Relaxed surfaces of W2SeTe3 (P63/mmc)

Miller indices refer to the conventional cell with roughly a = 6.9 Å, c = 13.8 Å. A slab's termination, or an adsorbate's site, needn't be the most stable one. Unless it was free, the lattice is the bulk crystal's, which may come from another functional.

A (0001) slab (4 Se, 12 Te and 8 W atoms), relaxed in r2SCAN+rVV10:
24
Lattice="6.9564 0 0 -3.4782 6.0244 0 0 0 25.381" pbc="T T F"
Te 1.729 0.998 7.367
Te 5.227 0.998 7.367
Te 3.478 4.028 7.367
Se 0 4.016 7.527
W 3.478 2.008 9.167
W 0 2.085 9.174
W -1.672 4.982 9.174
W 1.672 4.982 9.174
Se 0 4.016 10.828
Te 1.734 1.001 10.977
Te 5.222 1.001 10.977
Te 3.478 4.022 10.977
Te 0 2.003 14.404
Te -1.744 5.023 14.404
Te 1.744 5.023 14.404
Se 3.478 2.008 14.553
W 1.806 1.043 16.207
W 5.151 1.043 16.207
W 3.478 3.939 16.207
W 0 4.016 16.214
Se 3.478 2.008 17.854
Te 0 1.996 18.014
Te -1.749 5.026 18.014
Te 1.749 5.026 18.014
